Relaxed surfaces of BaTlCu4Se4 (Cmmm)

Miller indices refer to the conventional cell with roughly a = 5.6 Å, b = 13.4 Å, c = 5.6 Å. A slab's termination, or an adsorbate's site, needn't be the most stable one. Unless it was free, the lattice is the bulk crystal's, which may come from another functional.

A (131) slab (4 Ba, 16 Cu, 16 Se and 4 Tl atoms), relaxed in r2SCAN:
40
Lattice="7.8732 0 0 -1.9385 9.0784 0 0 0 26.2694" pbc="T T F"
Se -0.007 1.353 8.292
Se 4.03 1.375 8.317
Cu 0.075 3.727 8.459
Cu 3.952 3.771 8.6
Se 1.988 5.036 8.703
Se 5.974 4.981 8.719
Tl 0.079 7.996 8.773
Ba 4.006 7.711 8.893
Cu 2.007 2.307 9.293
Cu 5.955 2.42 9.376
Cu 0.042 1.26 10.795
Cu 3.979 1.259 10.815
Se 2.014 7.888 11.427
Se 5.975 7.914 11.448
Tl 3.973 4.963 11.544
Ba 0.04 5.161 11.61
Se 2.003 2.371 11.831
Se 5.956 2.371 11.876
Cu 3.982 9.045 12.35
Cu 0.069 9.066 12.37
Cu 1.989 7.694 13.899
Cu 5.949 7.715 13.92
Se 1.993 5.31 14.438
Se 5.914 5.311 14.393
Ba 3.957 2.521 14.659
Tl 0.023 2.718 14.725
Se 3.956 8.846 14.822
Se 0.044 8.872 14.842
Cu 0.018 6.422 15.455
Cu 3.954 6.421 15.474
Cu 5.914 5.262 16.894
Cu 1.99 5.374 16.976
Ba 5.925 9.049 17.377
Se 5.896 2.7 17.55
Tl 1.979 8.764 17.497
Se 2.009 2.645 17.567
Cu 0.044 3.911 17.669
Cu 3.922 3.955 17.811
Se -0.034 6.306 17.953
Se 4.004 6.328 17.977

A (010) slab (4 Ba, 16 Cu, 16 Se and 4 Tl atoms), relaxed in r2SCAN:
40
Lattice="7.8732 0 0 0.0398 7.8731 0 0 0 29.5912" pbc="T T F"
Ba 0 0 8.515
Tl 3.937 0 8.508
Se 1.972 2.036 9.841
Se 5.941 5.837 9.841
Se 5.907 2.031 9.856
Se 2.006 5.842 9.856
Cu 1.989 0.003 11.305
Cu 3.938 1.964 11.336
Cu 7.878 1.951 11.349
Cu 0.035 5.922 11.349
Cu 3.975 5.909 11.336
Cu 5.924 7.87 11.305
Cu 2.014 3.936 11.388
Cu 5.9 3.937 11.388
Se 0 0 12.847
Se 3.937 0 12.84
Se 0.02 3.937 12.823
Se 3.957 3.937 12.872
Ba 1.969 1.97 14.796
Tl 5.904 1.954 14.796
Tl 2.009 5.919 14.796
Ba 5.944 5.903 14.796
Se 0 0 16.744
Se 3.957 3.937 16.719
Se 3.937 0 16.752
Se 0.02 3.937 16.768
Cu 7.878 1.951 18.242
Cu 2.014 3.936 18.204
Cu 5.9 3.937 18.204
Cu 0.035 5.922 18.242
Cu 1.989 0.003 18.286
Cu 3.938 1.964 18.255
Cu 3.975 5.909 18.255
Cu 5.924 7.87 18.286
Se 1.972 2.036 19.75
Se 5.907 2.031 19.735
Se 2.006 5.842 19.735
Se 5.941 5.837 19.75
Ba 0 0 21.076
Tl 3.937 0 21.084

A (111) slab (3 Ba, 12 Cu, 12 Se and 3 Tl atoms), relaxed in r2SCAN:
30
Lattice="7.4389 0 0 -2.0938 7.5897 0 0 0 26.0884" pbc="T T F"
Se 1.785 2.501 7.788
Se 0.696 6.348 7.778
Cu 3.228 0.875 8.664
Cu 2.076 4.669 8.655
Tl -0.776 3.862 9.015
Ba 0.121 0.031 9.379
Cu 2.683 2.783 10.186
Cu 1.668 6.583 10.206
Se 3.561 5.053 10.53
Se 4.622 1.284 10.551
Se 0.739 2.269 11.709
Se -0.293 6.039 11.728
Cu 2.657 0.739 12.063
Cu 1.648 4.549 12.074
Ba 5.345 3.527 13.044
Tl 4.298 7.322 13.044
Cu 1.604 2.505 14.014
Cu 0.595 6.314 14.025
Se 3.544 1.014 14.361
Se 2.513 4.784 14.379
Se -1.371 5.769 15.537
Se -0.31 2.001 15.558
Cu 1.583 0.471 15.882
Cu 0.568 4.27 15.902
Ba 3.131 7.022 16.709
Tl 4.028 3.191 17.073
Cu 1.175 2.385 17.433
Cu 0.023 6.178 17.424
Se 2.556 0.705 18.311
Se 1.466 4.553 18.3

A (021) slab (6 Ba, 24 Cu, 24 Se and 6 Tl atoms), relaxed in r2SCAN:
60
Lattice="9.283 0 0 3.3557 10.6462 0 0 0 28.7751" pbc="T T F"
Tl 7.454 3.503 8.168
Se 2.194 2.239 8.714
Se 3.929 7.539 8.707
Se 6.029 0.879 9.065
Se 7.835 6.457 9.068
Cu 3.623 0.478 9.406
Cu 4.43 2.76 9.394
Cu 5.444 5.831 9.395
Cu 6.098 8.164 9.409
Ba 12.612 10.588 9.936
Ba 1.729 5.368 9.961
Cu 6.343 2.264 11.103
Se 4.838 4.328 11.07
Cu 7.267 5.15 11.101
Se 6.479 9.663 11.141
Se 8.646 3.123 11.208
Cu 8.039 7.688 11.168
Cu 8.886 10.39 11.172
Se 10.34 8.445 11.313
Tl 2.453 2.156 12.065
Tl 4.174 7.459 12.098
Se 5.623 1.157 13.203
Se 7.304 6.472 13.199
Cu 7.972 1.906 13.281
Cu 8.797 4.518 13.28
Cu 9.655 7.212 13.335
Cu 10.481 9.843 13.333
Se 3.542 10.594 13.404
Se 1.862 5.256 13.451
Ba 5 4.276 14.388
Ba 6.678 9.599 14.388
Se 8.138 3.296 15.324
Cu 9.627 1.34 15.441
Se 9.813 8.605 15.371
Cu 12.157 9.355 15.442
Cu 10.486 4.035 15.496
Cu 11.31 6.646 15.494
Se 2.695 2.08 15.576
Se 4.376 7.395 15.572
Tl 5.826 1.093 16.677
Tl 7.546 6.396 16.71
Se 8.943 0.107 17.462
Cu 1.961 0.864 17.607
Se 10.636 5.429 17.567
Cu 4.47 8.809 17.603
Se 6.876 9.535 17.634
Cu 2.732 3.402 17.674
Se 5.161 4.224 17.705
Cu 3.657 6.288 17.672
Ba 8.271 3.184 18.815
Ba 10.027 8.61 18.839
Cu 3.901 0.388 19.366
Cu 4.556 2.721 19.38
Cu 5.569 5.792 19.381
Cu 6.376 8.074 19.369
Se 2.164 2.095 19.708
Se 3.97 7.673 19.71
Se 6.071 1.013 20.068
Se 7.805 6.313 20.061
Tl 2.546 5.049 20.607
